Relaxed structures from a DFT study of one Mo atom on free-standing pristine monolayer 1H-WS2

They can include metastable forms and reference structures, such as a clean host or a free molecule. Learned potentials proposed many of the starting structures, and made any amorphous part.

A slab (MoS54W27, net moment 2 μB), relaxed in r2SCAN+rVV10:
82
Lattice="14.2655 8.2362 0 -14.2655 8.2362 0 0 0 17" pbc="T T F"
S -1.579 0.919 5.988
S 1.578 0.919 5.988
S -6.343 3.663 5.968
S -3.171 3.661 5.976
S -0.001 3.652 5.988
S 3.169 3.661 5.976
S 6.341 3.663 5.968
S -7.931 6.409 5.969
S -4.759 6.406 5.968
S -1.588 6.4 5.973
S 1.586 6.4 5.973
S 4.756 6.406 5.969
S 7.929 6.409 5.969
S -3.171 9.149 5.968
S -0.001 9.146 5.97
S 3.169 9.149 5.968
S -9.515 9.156 5.973
S -6.343 9.153 5.967
S 6.34 9.152 5.967
S 9.513 9.156 5.973
S -4.754 11.897 5.967
S -1.585 11.894 5.969
S 1.583 11.894 5.969
S 4.752 11.897 5.967
S -3.165 14.643 5.973
S -0.001 14.642 5.977
S 3.163 14.643 5.973
W -3.173 1.833 7.541
W 3.171 1.833 7.542
W -7.929 4.577 7.531
W -4.762 4.579 7.533
W -1.589 4.576 7.542
W 1.587 4.576 7.542
W 4.76 4.579 7.534
W 7.927 4.577 7.531
W -9.514 7.323 7.535
W -6.343 7.323 7.531
W -3.174 7.322 7.533
W -0.001 7.318 7.535
W 3.172 7.321 7.534
W 6.341 7.323 7.531
W 9.512 7.323 7.535
W -7.924 10.069 7.533
W -4.756 10.067 7.53
W -1.586 10.064 7.532
W 1.584 10.064 7.532
W 4.754 10.066 7.531
W 7.922 10.069 7.533
W -3.17 12.809 7.533
W -0.001 12.805 7.534
W 3.168 12.809 7.533
W -1.586 15.554 7.542
W 1.583 15.554 7.542
W -0.001 1.83 7.558
S -6.346 3.663 9.096
S -3.18 3.666 9.105
S -0.001 3.683 9.135
S 3.178 3.666 9.106
S 6.344 3.663 9.097
S -7.928 6.407 9.095
S -4.761 6.409 9.097
S -1.59 6.412 9.102
S 1.588 6.412 9.102
S 4.759 6.409 9.097
S 7.926 6.407 9.095
S -12.662 9.139 9.134
S -0.001 9.15 9.096
S 12.659 9.139 9.134
S -9.504 9.151 9.101
S -6.34 9.152 9.095
S -3.173 9.152 9.095
S 3.171 9.152 9.096
S 6.338 9.152 9.095
S 9.502 9.151 9.101
S -4.756 11.895 9.095
S -1.586 11.891 9.097
S 1.584 11.891 9.097
S 4.754 11.895 9.095
S -3.176 14.636 9.101
S -0.002 14.632 9.106
S 3.173 14.636 9.102
Mo -0.007 1.826 11.033

A slab (MoS54W27, net moment 4 μB), relaxed in r2SCAN+rVV10:
82
Lattice="14.2655 8.2362 0 -14.2655 8.2362 0 0 0 17" pbc="T T F"
S -1.583 0.913 5.888
S 1.581 0.913 5.887
S -6.345 3.663 5.878
S -3.174 3.66 5.879
S -0.001 3.655 5.885
S 3.172 3.66 5.879
S 6.343 3.663 5.878
S -11.101 6.408 5.885
S -7.93 6.408 5.88
S -4.758 6.407 5.877
S -1.586 6.401 5.88
S 1.584 6.401 5.88
S 4.756 6.407 5.877
S 7.928 6.408 5.88
S 11.099 6.409 5.885
S -3.171 9.149 5.877
S -0.001 9.147 5.878
S 3.169 9.149 5.877
S -9.51 9.154 5.879
S -6.34 9.152 5.877
S 6.338 9.152 5.877
S 9.508 9.153 5.879
S -4.752 11.899 5.88
S -1.585 11.894 5.879
S 1.583 11.894 5.878
S 4.75 11.899 5.88
S -0.001 14.646 5.888
W -3.176 1.833 7.438
W 3.173 1.833 7.438
W -7.929 4.577 7.442
W -4.76 4.578 7.441
W -1.589 4.572 7.446
W 1.586 4.572 7.446
W 4.757 4.578 7.441
W 7.927 4.577 7.442
W -9.513 7.325 7.446
W -6.342 7.322 7.441
W -3.172 7.32 7.441
W -0.001 7.318 7.442
W 3.17 7.32 7.442
W 6.34 7.322 7.442
W 9.511 7.325 7.446
W -7.923 10.068 7.441
W -4.755 10.066 7.442
W -1.586 10.062 7.441
W 1.584 10.062 7.441
W 4.753 10.066 7.441
W 7.92 10.068 7.441
W -3.167 12.811 7.446
W -0.001 12.807 7.438
W 3.165 12.811 7.446
W -0.001 1.829 7.455
W -12.683 7.322 7.455
W 12.68 7.322 7.455
S -1.582 0.913 9.031
S 1.58 0.913 9.031
S -6.345 3.662 9.005
S -3.177 3.662 9.008
S -0.001 3.664 9.016
S 3.175 3.662 9.008
S 6.342 3.662 9.005
S -11.093 6.404 9.015
S -7.927 6.408 9.006
S -4.758 6.407 9.005
S -1.587 6.405 9.006
S 1.585 6.405 9.006
S 4.756 6.407 9.006
S 7.924 6.408 9.006
S 11.091 6.404 9.016
S -3.172 9.149 9.005
S -0.001 9.148 9.005
S 3.169 9.149 9.005
S -9.507 9.156 9.008
S -6.339 9.152 9.005
S 6.337 9.152 9.006
S 9.505 9.156 9.008
S -4.755 11.896 9.006
S -1.584 11.891 9.008
S 1.582 11.891 9.008
S 4.752 11.896 9.006
S -0.001 14.647 9.031
Mo -0.001 0.001 11.123

A slab (MoS54W27, net moment 4 μB), relaxed in r2SCAN+rVV10:
82
Lattice="14.2655 8.2362 0 -14.2655 8.2362 0 0 0 17" pbc="T T F"
S 1.572 0.908 5.987
S -0.02 3.649 5.974
S 3.15 3.641 5.987
S 6.32 3.649 5.975
S -3.192 3.651 5.966
S -7.952 6.396 5.971
S -4.78 6.397 5.967
S -1.608 6.395 5.967
S 1.563 6.388 5.971
S 4.737 6.388 5.972
S 7.907 6.395 5.967
S 11.08 6.397 5.967
S -9.538 9.144 5.987
S -6.365 9.145 5.971
S -3.192 9.141 5.965
S -0.021 9.138 5.965
S 3.15 9.135 5.967
S 6.32 9.138 5.965
S 9.491 9.141 5.965
S 12.664 9.145 5.971
S -4.774 11.888 5.967
S -1.604 11.886 5.965
S 1.566 11.883 5.967
S 4.734 11.883 5.967
S 7.903 11.886 5.965
S -0.014 14.632 5.971
S 3.15 14.631 5.975
W -0.022 1.821 7.54
W -4.778 4.566 7.529
W -1.611 4.568 7.532
W 1.562 4.565 7.54
W 4.738 4.565 7.54
W 7.911 4.568 7.532
W -9.532 7.307 7.54
W -6.363 7.311 7.533
W -3.193 7.312 7.529
W -0.024 7.31 7.531
W 3.15 7.307 7.533
W 6.323 7.31 7.531
W 9.492 7.312 7.529
W 12.663 7.311 7.533
W -7.944 10.058 7.54
W -4.773 10.058 7.531
W -1.605 10.055 7.528
W 1.564 10.052 7.529
W 4.735 10.052 7.529
W 7.905 10.055 7.528
W 11.073 10.058 7.531
W -3.188 12.802 7.529
W -0.019 12.797 7.531
W 3.15 12.794 7.532
W 6.319 12.798 7.531
W 1.566 15.543 7.54
W 3.15 1.819 7.556
S 1.543 0.892 9.133
S -3.196 3.652 9.095
S -0.03 3.655 9.105
S 3.15 3.673 9.133
S 6.329 3.655 9.105
S -7.942 6.388 9.099
S -4.777 6.396 9.093
S -1.61 6.398 9.095
S 1.561 6.402 9.1
S 4.739 6.402 9.1
S 7.91 6.398 9.095
S 11.076 6.395 9.093
S -9.51 9.128 9.133
S -6.353 9.14 9.1
S -3.189 9.141 9.093
S -0.022 9.141 9.093
S 3.15 9.139 9.093
S 6.321 9.141 9.093
S 9.489 9.141 9.093
S 12.652 9.14 9.1
S -4.77 11.888 9.095
S -1.605 11.884 9.093
S 1.565 11.88 9.095
S 4.735 11.88 9.095
S 7.905 11.884 9.093
S -0.025 14.624 9.1
S 3.15 14.62 9.105
Mo 3.142 1.816 11.035

A slab (MoS54W27, net moment 2 μB), relaxed in r2SCAN+rVV10:
82
Lattice="14.2655 8.2362 0 -14.2655 8.2362 0 0 0 17" pbc="T T F"
S -1.586 0.919 5.888
S 1.58 0.918 5.885
S -6.343 3.663 5.879
S -3.168 3.659 5.888
S -0.004 3.659 5.888
S 3.171 3.663 5.879
S 6.341 3.661 5.878
S -11.101 6.408 5.881
S -7.93 6.408 5.879
S -4.759 6.406 5.879
S -1.586 6.401 5.885
S 1.587 6.406 5.879
S 4.758 6.408 5.879
S 7.929 6.408 5.881
S -3.171 9.146 5.881
S -0.001 9.146 5.881
S -9.515 9.154 5.881
S -6.343 9.152 5.878
S 3.171 9.152 5.877
S 6.343 9.154 5.881
S 9.514 9.154 5.885
S -4.756 11.895 5.878
S -1.586 11.892 5.879
S 1.584 11.895 5.877
S 4.753 11.898 5.878
S -3.17 14.639 5.879
S -0.002 14.639 5.879
W 3.167 1.834 7.446
W -7.93 4.577 7.442
W -4.761 4.578 7.438
W 1.589 4.578 7.438
W 4.758 4.577 7.442
W 7.926 4.575 7.442
W -9.514 7.323 7.443
W -6.345 7.323 7.442
W -3.174 7.317 7.446
W 0.001 7.317 7.446
W 3.172 7.323 7.442
W 6.342 7.323 7.443
W 9.514 7.321 7.446
W -7.927 10.068 7.442
W -4.757 10.065 7.442
W -1.586 10.063 7.443
W 1.585 10.065 7.442
W 4.755 10.068 7.442
W 7.926 10.07 7.446
W -3.171 12.808 7.442
W -0.001 12.808 7.442
W 3.168 12.812 7.442
W -1.586 15.552 7.438
W 1.58 15.557 7.446
W -3.17 1.831 7.455
W -0.002 1.831 7.455
W -1.586 4.574 7.455
S -1.586 0.92 9.031
S -6.345 3.665 9.008
S -3.167 3.658 9.031
S -0.005 3.658 9.031
S 3.173 3.665 9.008
S 6.341 3.661 9.006
S -7.929 6.408 9.005
S -4.762 6.407 9.008
S -1.586 6.41 9.016
S 1.59 6.407 9.008
S 4.757 6.408 9.005
S 7.926 6.405 9.006
S -12.678 9.149 9.016
S -3.172 9.15 9.006
S 0 9.15 9.006
S 9.506 9.149 9.016
S -9.512 9.153 9.006
S -6.343 9.152 9.006
S 3.171 9.152 9.006
S 6.34 9.153 9.006
S -4.757 11.895 9.006
S -1.586 11.893 9.005
S 1.584 11.895 9.006
S 4.752 11.897 9.006
S -3.169 14.636 9.008
S -0.003 14.636 9.008
S 3.167 14.641 9.006
Mo -1.586 2.744 11.123

A slab (MoS54W27, net moment 2 μB), relaxed in r2SCAN+rVV10:
82
Lattice="14.2655 8.2362 0 -14.2655 8.2362 0 0 0 17" pbc="T T F"
S -9.304 8.987 6.842
S 9.275 8.988 6.844
S -0.018 3.923 6.91
S -7.842 6.313 6.927
S 7.81 6.313 6.927
S -4.718 6.359 6.939
S 4.685 6.357 6.939
S 11.007 6.361 6.932
S -1.597 6.644 6.853
S 1.567 6.639 6.853
S -12.539 9.049 6.92
S 12.503 9.046 6.931
S -6.285 9.1 6.929
S 6.255 9.099 6.93
S -3.188 9.216 6.928
S 3.157 9.215 6.928
S -0.014 9.291 6.923
S -7.992 11.834 6.937
S 7.958 11.834 6.936
S -4.811 11.884 6.926
S -1.62 11.943 6.934
S 1.591 11.943 6.933
S 4.779 11.883 6.926
S -0.017 14.638 6.94
S 3.226 14.598 6.933
S -3.084 3.567 7.007
S 3.05 3.558 7.009
Mo -1.293 2.519 8.501
W 1.233 2.49 8.501
W -4.732 4.522 8.501
W 4.693 4.518 8.5
W -1.582 4.994 8.501
W 1.551 4.985 8.5
W -9.395 7.229 8.5
W 9.363 7.229 8.5
W -6.289 7.265 8.5
W 6.257 7.264 8.5
W -3.178 7.399 8.5
W 3.146 7.398 8.5
W -0.014 7.496 8.5
W -10.753 9.748 8.5
W 10.726 9.751 8.501
W -7.868 9.984 8.5
W 7.839 9.986 8.5
W -4.763 10.075 8.5
W -1.61 10.138 8.5
W 1.581 10.139 8.5
W 4.732 10.074 8.5
W -6.415 12.745 8.5
W 6.383 12.746 8.5
W -3.24 12.801 8.5
W -0.014 12.832 8.5
W 3.209 12.801 8.5
W -1.642 15.462 8.5
W 1.613 15.468 8.5
S -3.084 3.568 9.994
S 3.05 3.558 9.991
S -0.018 3.924 10.091
S -7.842 6.313 10.074
S 7.81 6.313 10.073
S -4.718 6.359 10.062
S 4.685 6.357 10.061
S 11.007 6.361 10.068
S -1.597 6.644 10.148
S 1.567 6.639 10.147
S -12.538 9.049 10.081
S 12.503 9.046 10.071
S -6.285 9.1 10.071
S 6.255 9.099 10.07
S -3.188 9.216 10.072
S 3.157 9.215 10.072
S -0.014 9.291 10.077
S -7.991 11.834 10.063
S 7.958 11.834 10.064
S -4.811 11.884 10.074
S -1.62 11.943 10.066
S 1.591 11.943 10.067
S 4.779 11.883 10.074
S -0.016 14.638 10.06
S 3.226 14.598 10.067
S -9.304 8.987 10.158
S 9.275 8.987 10.157

A slab (MoS54W27), relaxed in r2SCAN+rVV10:
82
Lattice="14.2655 8.2362 0 -14.2655 8.2362 0 0 0 17" pbc="T T F"
S -0.01 4.026 6.729
S -12.378 8.975 6.729
S 12.356 8.975 6.728
S 6.327 3.66 6.934
S -7.912 6.396 6.931
S -4.76 6.41 6.934
S 4.74 6.41 6.934
S 7.891 6.396 6.931
S -1.618 6.473 6.94
S 1.597 6.473 6.94
S -9.454 9.143 6.94
S -6.332 9.146 6.934
S 6.312 9.145 6.934
S 9.433 9.143 6.94
S -3.181 9.176 6.934
S -0.01 9.183 6.931
S 3.16 9.176 6.934
S -4.783 11.89 6.934
S -1.598 11.905 6.934
S 1.577 11.905 6.934
S 4.762 11.89 6.934
S 7.917 11.896 6.934
S -3.224 14.595 6.94
S 3.204 14.595 6.94
S -3.181 3.665 6.957
S 3.16 3.665 6.957
S -0.01 14.646 6.957
Mo -0.011 1.834 7.374
W -7.923 4.573 8.501
W -4.766 4.58 8.499
W -1.594 4.641 8.495
W 1.573 4.641 8.495
W 4.746 4.58 8.5
W 7.902 4.573 8.501
W -12.636 7.296 8.495
W -9.483 7.303 8.5
W -6.338 7.317 8.501
W 6.317 7.317 8.501
W 9.462 7.303 8.5
W 12.616 7.296 8.495
W -3.191 7.356 8.501
W -0.01 7.369 8.5
W 3.171 7.356 8.501
W -11.053 10.039 8.495
W 11.032 10.039 8.495
W -7.903 10.064 8.501
W -4.765 10.071 8.502
W -1.595 10.085 8.501
W 1.574 10.085 8.501
W 4.745 10.07 8.502
W 7.882 10.064 8.501
W -3.202 12.791 8.501
W -0.01 12.815 8.499
W 3.181 12.791 8.501
W -0.01 1.834 9.588
S -3.18 3.665 10.037
S 3.16 3.665 10.038
S -0.01 14.646 10.037
S 6.326 3.661 10.067
S -7.913 6.397 10.07
S -4.76 6.409 10.067
S 4.74 6.409 10.067
S 7.892 6.397 10.07
S -1.615 6.469 10.058
S 1.595 6.469 10.058
S -9.459 9.143 10.058
S -6.333 9.145 10.069
S 6.313 9.145 10.069
S 9.439 9.143 10.058
S -3.18 9.175 10.069
S -0.01 9.181 10.07
S 3.159 9.175 10.069
S -4.783 11.891 10.069
S -1.597 11.906 10.067
S 1.576 11.906 10.067
S 4.762 11.891 10.069
S 7.919 11.897 10.067
S -3.222 14.599 10.058
S 3.201 14.599 10.058
S -0.01 4.009 10.272
S -12.392 8.983 10.272
S 12.371 8.983 10.271

A slab (MoS54W27), relaxed in r2SCAN+rVV10:
82
Lattice="14.2655 8.2362 0 -14.2655 8.2362 0 0 0 17" pbc="T T F"
S 0.195 4.327 6.614
S 12.2 8.648 6.614
S -3.013 3.569 6.823
S 9.345 9.034 6.95
Mo -0.81 2.297 6.962
S -7.941 6.414 7.015
S -4.733 6.41 6.965
S -1.566 6.607 6.95
S -6.348 9.148 7.042
S 4.753 11.904 7.042
S 7.932 11.875 6.965
S 3.204 3.672 7.072
S 7.874 6.344 7.067
S -11.134 6.434 7.081
S 4.759 6.412 7.093
S 1.688 6.563 7.074
S 6.298 9.128 7.052
S -9.555 9.17 7.081
S -3.171 9.198 7.052
S 0.027 9.226 7.067
S 3.185 9.194 7.088
S -7.934 11.884 7.08
S -4.786 11.861 7.088
S -1.589 11.889 7.093
S 1.591 11.909 7.08
S -3.255 14.474 7.073
S 0.006 14.606 7.071
S 1.377 1.035 7.21
W -1.439 4.729 8.373
W 11.035 9.862 8.373
W -4.682 4.533 8.463
W -7.894 4.575 8.563
W 1.641 4.675 8.57
W -9.513 7.322 8.613
W -6.324 7.293 8.563
W -3.164 7.335 8.56
W 6.339 7.312 8.645
W 9.456 7.267 8.602
W 0.019 7.394 8.602
W -7.926 10.047 8.626
W -4.772 10.04 8.632
W -1.579 10.071 8.645
W 4.769 10.093 8.632
W 7.915 10.053 8.56
W 3.186 12.821 8.626
W -1.644 15.458 8.569
W 3.149 1.861 8.675
W 4.765 4.577 8.653
W 3.214 7.385 8.67
W 1.602 10.1 8.657
W -3.204 12.74 8.669
W -6.361 12.779 8.657
W 0.003 12.802 8.653
W 1.547 15.559 8.674
W 0.061 1.795 9.053
S -3.031 3.579 9.883
S -6.243 3.674 10.078
S -4.719 6.314 10.078
S -7.894 6.387 10.139
S -1.582 6.408 10.106
S 9.509 9.146 10.106
S 3.16 3.702 10.202
S 0.01 3.85 10.155
S -11.079 6.396 10.19
S 4.775 6.411 10.227
S 7.913 6.386 10.211
S 1.603 6.464 10.183
S 12.521 9.047 10.154
S -9.494 9.141 10.19
S -6.343 9.085 10.172
S -3.177 9.114 10.178
S 0.01 9.171 10.211
S 3.2 9.207 10.229
S 6.368 9.175 10.178
S -4.789 11.842 10.229
S -7.936 11.859 10.214
S -1.581 11.876 10.227
S 1.612 11.923 10.214
S 4.81 11.931 10.172
S -3.212 14.597 10.182
S -0.042 14.63 10.202
S -12.502 9.047 10.386

A slab (MoS54W27), relaxed in r2SCAN+rVV10:
82
Lattice="14.2655 8.2362 0 -14.2655 8.2362 0 0 0 17" pbc="T T F"
S -0.001 3.868 6.614
S -3.202 3.632 6.798
S 3.2 3.631 6.798
S -6.357 3.676 6.773
S 6.354 3.676 6.773
S -7.904 6.406 6.789
S -4.719 6.416 6.786
S -1.586 6.426 6.811
S 1.583 6.426 6.811
S 4.717 6.416 6.786
S 7.902 6.406 6.789
S -12.512 9.066 6.846
S -9.452 9.138 6.818
S 9.449 9.138 6.817
S 12.51 9.066 6.846
S -6.278 9.151 6.771
S -3.114 9.183 6.828
S 3.111 9.183 6.828
S 6.275 9.151 6.771
S -4.721 11.91 6.822
S 4.719 11.91 6.822
S -11.093 6.408 6.894
S 11.09 6.408 6.894
S -0.001 9.188 6.862
S -1.525 11.975 6.922
S 1.523 11.975 6.922
S -0.001 14.805 7.118
W -0.001 1.901 7.948
W -1.604 4.542 8.326
W 1.601 4.542 8.326
W -4.763 4.584 8.347
W 4.761 4.584 8.347
W -6.303 7.32 8.343
W 6.301 7.32 8.343
W -7.848 10.073 8.33
W 7.846 10.073 8.33
W -7.918 4.58 8.355
W 7.916 4.58 8.355
W -9.438 7.302 8.398
W -3.155 7.331 8.374
W -0.001 7.319 8.388
W 3.152 7.331 8.374
W 9.436 7.302 8.398
W -10.982 10.066 8.43
W -4.726 10.066 8.368
W -1.571 10.095 8.437
W 1.568 10.095 8.437
W 4.724 10.066 8.368
W 10.979 10.066 8.43
W -3.187 12.811 8.44
W 3.185 12.811 8.44
W -0.001 12.897 8.537
W -12.475 7.371 8.627
W 12.472 7.371 8.627
S -0.001 3.422 9.791
S -3.199 3.684 9.929
S 3.197 3.685 9.929
S -7.848 6.393 9.933
S -4.742 6.406 9.92
S -1.581 6.359 9.92
S 1.579 6.359 9.92
S 4.739 6.406 9.92
S 7.845 6.393 9.933
S -6.296 9.143 9.912
S 6.294 9.143 9.912
S -9.323 9.162 9.927
S 9.321 9.162 9.927
S -7.919 11.898 9.907
S -4.797 11.873 9.948
S 4.795 11.873 9.948
S 7.916 11.898 9.907
Mo -0.001 0.896 10.039
S -3.166 9.147 9.958
S -0.001 9.134 9.985
S 3.163 9.147 9.958
S -1.601 11.915 10.035
S 1.599 11.915 10.035
S -10.912 6.322 10.05
S 10.91 6.322 10.05
S -0.001 14.825 10.177
S -12.006 8.988 10.386
S 12.004 8.988 10.386

A slab (MoS54W27, net moment 2 μB), relaxed in r2SCAN+rVV10:
82
Lattice="14.2655 8.2362 0 -14.2655 8.2362 0 0 0 17" pbc="T T F"
S 10.836 6.285 6.844
S 1.545 6.668 6.841
S -3.183 3.649 6.94
S 6.262 3.625 6.939
S -0.019 3.835 6.92
S -7.812 6.325 6.923
S -4.713 6.389 6.933
S 4.667 6.381 6.937
S 7.787 6.354 6.927
S -1.596 6.478 6.933
S -12.462 9.005 6.911
S -9.318 9.02 6.853
S -6.292 9.109 6.927
S 6.301 9.111 6.926
S 9.427 9.099 6.933
S 12.501 9.052 6.931
S -3.17 9.18 6.926
S 3.153 9.226 6.929
S -0.039 9.27 6.927
S -4.843 11.85 6.93
S 4.802 11.85 6.928
S 7.947 11.844 6.934
S -1.623 11.957 6.936
S 1.562 11.953 6.939
S 3.369 14.514 6.853
S 3.02 3.608 7.009
S -0.038 14.764 7.008
Mo -0.051 0.367 8.502
W 1.188 2.569 8.501
W 7.834 4.533 8.5
W -4.745 4.555 8.5
W -1.649 4.646 8.5
W 4.674 4.552 8.5
W 1.48 5.032 8.5
W -12.317 7.115 8.501
W -9.367 7.222 8.5
W 9.357 7.241 8.5
W 12.222 7.16 8.501
W -6.28 7.282 8.5
W 6.244 7.29 8.5
W -3.16 7.361 8.5
W 3.127 7.412 8.5
W -0.022 7.468 8.5
W -10.758 9.833 8.501
W -7.871 10.008 8.5
W -4.761 10.044 8.5
W 7.88 10.013 8.5
W -1.621 10.138 8.5
W 1.562 10.139 8.5
W 4.758 10.056 8.5
W 10.984 10.066 8.501
W -3.283 12.778 8.5
W 3.233 12.767 8.5
W 6.389 12.755 8.5
W -0.035 12.86 8.501
S 3.021 3.609 9.991
S -0.038 14.764 9.994
S -3.183 3.65 10.06
S 6.262 3.625 10.061
S -0.019 3.836 10.081
S -7.811 6.325 10.077
S -4.713 6.389 10.067
S 4.667 6.381 10.063
S 7.786 6.354 10.073
S -1.596 6.478 10.067
S -12.462 9.005 10.091
S -9.318 9.02 10.147
S -6.292 9.109 10.072
S 6.301 9.111 10.074
S 9.426 9.098 10.068
S 12.5 9.052 10.072
S -3.17 9.18 10.074
S 3.153 9.225 10.071
S -0.039 9.27 10.074
S -4.843 11.85 10.07
S 4.802 11.85 10.072
S 7.947 11.844 10.066
S -1.624 11.957 10.064
S 1.563 11.953 10.062
S 3.37 14.514 10.148
S 10.835 6.285 10.157
S 1.546 6.668 10.159

A slab (MoS54W27, net moment 2 μB), relaxed in r2SCAN+rVV10:
82
Lattice="14.2655 8.2362 0 -14.2655 8.2362 0 0 0 17" pbc="T T F"
S 12.299 9.368 5.84
Mo -0.944 0.543 7.61
S 1.507 0.901 7.909
S -6.315 3.645 7.912
S -3.108 3.602 7.94
S 6.34 3.666 7.942
S -11.109 6.413 7.93
S -7.923 6.405 7.914
S -4.735 6.388 7.924
S 4.755 6.404 7.943
S -6.337 9.149 7.929
S -0.005 9.148 7.942
S 3.173 9.148 7.929
S 6.365 9.142 7.924
S 9.592 9.126 7.94
S -9.53 9.165 7.932
S -3.169 9.151 7.943
S 1.563 11.906 7.932
S 4.756 11.894 7.914
S -0.027 14.716 7.909
S 0.001 3.657 8.005
S 3.155 3.677 7.958
S -1.578 6.397 7.953
S 1.582 6.398 7.959
S 7.936 6.403 7.953
S 11.098 6.406 8.005
S -4.751 11.902 7.959
S -1.607 11.9 7.958
W -3.049 1.76 9.481
W 3.148 1.842 9.508
W -4.733 4.548 9.481
W -7.915 4.569 9.471
W -1.583 4.575 9.531
W 1.589 4.587 9.549
W 4.755 4.575 9.511
W 7.92 4.571 9.516
W -12.689 7.325 9.516
W -9.514 7.322 9.48
W -6.334 7.308 9.481
W -3.168 7.317 9.5
W 0.001 7.326 9.516
W 3.173 7.327 9.505
W 6.344 7.321 9.5
W 9.511 7.319 9.53
W -7.928 10.063 9.492
W -4.76 10.059 9.505
W -1.585 10.066 9.511
W 1.587 10.069 9.492
W 4.769 10.066 9.481
W 7.96 10.06 9.481
W -3.178 12.802 9.549
W -0.022 12.824 9.508
W 3.167 12.813 9.48
W 0.033 1.879 9.637
W -1.611 15.503 9.637
S -3.162 3.605 11.048
S -6.327 3.652 11.036
S -11.083 6.398 11.05
S -7.923 6.396 11.036
S -4.754 6.38 11.047
S -9.515 9.151 11.049
S 6.363 9.162 11.047
S 9.562 9.171 11.048
S 1.583 11.9 11.05
S 4.764 11.898 11.036
S -1.557 0.898 11.148
S 3.184 3.653 11.087
S -1.594 6.418 11.078
S 1.595 6.433 11.086
S 4.759 6.412 11.068
S 7.909 6.407 11.078
S -12.64 9.131 11.114
S -6.348 9.131 11.054
S -3.174 9.144 11.068
S 0.009 9.161 11.07
S 3.184 9.167 11.054
S -7.929 11.883 11.07
S -4.775 11.874 11.086
S -1.572 11.888 11.087
S 0.037 14.616 11.115
S -0.013 3.738 11.16
S 11.021 6.377 11.16

A slab (MoS54W27, net moment 2 μB), relaxed in r2SCAN+rVV10:
82
Lattice="14.2655 8.2362 0 -14.2655 8.2362 0 0 0 17" pbc="T T F"
Mo 0.008 16.465 5.879
S -1.582 0.913 7.968
S 1.58 0.913 7.968
S -6.345 3.662 7.993
S -3.177 3.662 7.991
S -0.001 3.664 7.983
S 3.175 3.662 7.991
S 6.342 3.662 7.994
S -11.093 6.404 7.983
S -7.927 6.408 7.992
S -4.758 6.407 7.993
S -1.588 6.405 7.992
S 1.585 6.405 7.992
S 4.755 6.407 7.993
S 7.925 6.408 7.992
S 11.091 6.404 7.983
S -3.172 9.149 7.993
S -0.001 9.148 7.994
S 3.169 9.149 7.993
S -9.507 9.156 7.991
S -6.34 9.152 7.993
S 6.337 9.152 7.993
S 9.505 9.156 7.991
S -4.755 11.896 7.992
S -1.584 11.891 7.991
S 1.582 11.891 7.991
S 4.752 11.896 7.992
S -0.001 14.646 7.968
W -0.001 1.829 9.544
W -12.683 7.322 9.544
W 12.68 7.322 9.544
W -3.175 1.833 9.561
W 3.174 1.833 9.561
W -7.929 4.577 9.556
W -4.76 4.578 9.557
W -1.589 4.572 9.553
W 1.586 4.572 9.553
W 4.757 4.578 9.557
W 7.927 4.577 9.556
W -9.513 7.325 9.553
W -6.342 7.322 9.556
W -3.172 7.32 9.556
W -0.001 7.318 9.556
W 3.17 7.32 9.556
W 6.34 7.322 9.556
W 9.511 7.325 9.553
W -7.923 10.068 9.557
W -4.755 10.066 9.557
W -1.587 10.062 9.557
W 1.584 10.062 9.557
W 4.752 10.066 9.556
W 7.92 10.068 9.557
W -3.167 12.811 9.553
W -0.001 12.806 9.561
W 3.165 12.811 9.553
S -1.583 0.913 11.111
S 1.581 0.913 11.111
S -6.345 3.663 11.12
S -3.174 3.66 11.12
S -0.001 3.655 11.113
S 3.172 3.661 11.12
S 6.343 3.663 11.12
S -11.101 6.409 11.113
S -7.931 6.408 11.118
S -4.758 6.407 11.121
S -1.586 6.401 11.118
S 1.584 6.401 11.118
S 4.756 6.407 11.121
S 7.928 6.409 11.118
S 11.099 6.408 11.113
S -3.171 9.149 11.121
S -0.001 9.147 11.12
S 3.169 9.149 11.121
S -9.51 9.154 11.12
S -6.34 9.152 11.121
S 6.337 9.152 11.121
S 9.508 9.154 11.12
S -4.752 11.899 11.118
S -1.585 11.894 11.12
S 1.583 11.894 11.12
S 4.75 11.899 11.118
S -0.001 14.646 11.111

A slab (MoS54W27, net moment 2 μB), relaxed in r2SCAN+rVV10:
82
Lattice="14.2655 8.2362 0 -14.2655 8.2362 0 0 0 17" pbc="T T F"
S -12.62 9.107 5.84
S 9.451 9.107 5.839
S -1.584 0.953 5.852
S -6.34 3.682 5.912
S -3.173 3.711 5.885
S 0.004 3.712 5.885
S 3.171 3.682 5.913
S 6.349 3.666 5.931
S -7.912 6.415 5.929
S -4.753 6.408 5.95
S -1.584 6.426 5.95
S 4.743 6.414 5.93
S 7.919 6.397 5.921
S -9.481 9.152 5.913
S -6.319 9.161 5.945
S 3.15 9.161 5.946
S 6.312 9.151 5.913
S 4.748 11.902 5.931
S 3.178 14.633 5.921
S 1.584 6.408 5.95
S 11.139 6.446 5.951
S -3.163 9.164 5.963
S -0.006 9.164 5.963
S -4.734 11.916 5.952
S -1.584 11.917 5.963
S 1.565 11.916 5.953
S -0.043 14.682 5.952
W 0.058 1.84 7.364
W 11.038 10.076 7.364
W -7.925 4.581 7.489
W -4.754 4.556 7.491
W -1.584 4.572 7.483
W 1.586 4.556 7.491
W 4.756 4.581 7.489
W 7.928 4.585 7.499
W -12.679 7.329 7.469
W -9.504 7.325 7.483
W -6.336 7.326 7.507
W -3.169 7.323 7.52
W 0 7.323 7.52
W 3.167 7.326 7.508
W 6.335 7.325 7.483
W 9.51 7.329 7.469
W 12.681 7.467 7.518
W -11.083 10.07 7.451
W -7.917 10.072 7.494
W -4.747 10.084 7.519
W -1.584 10.085 7.529
W 1.579 10.084 7.519
W 4.748 10.072 7.494
W 7.914 10.07 7.451
W 3.169 12.821 7.499
W -3.157 12.851 7.518
W -0.012 12.851 7.518
S 1.583 0.923 8.995
S 3.178 3.645 9.042
S -11.098 6.422 9.046
S 7.929 6.422 9.046
S -9.518 9.158 9.04
S 6.349 9.158 9.04
S 9.513 9.159 8.995
S 7.919 11.881 9.041
S -3.118 3.606 9.09
S -0.051 3.606 9.09
S 6.34 3.667 9.057
S -7.929 6.408 9.058
S -4.757 6.388 9.067
S -1.585 6.396 9.07
S 1.588 6.388 9.068
S 4.761 6.409 9.058
S 11.116 6.495 9.06
S -6.34 9.161 9.07
S -3.171 9.159 9.086
S 0.002 9.159 9.086
S 3.172 9.161 9.07
S -4.749 11.929 9.075
S -1.584 11.932 9.088
S 1.581 11.929 9.076
S 4.757 11.903 9.057
S -0.019 14.731 9.06
Mo -1.585 1.661 9.39
S 12.681 8.716 11.161
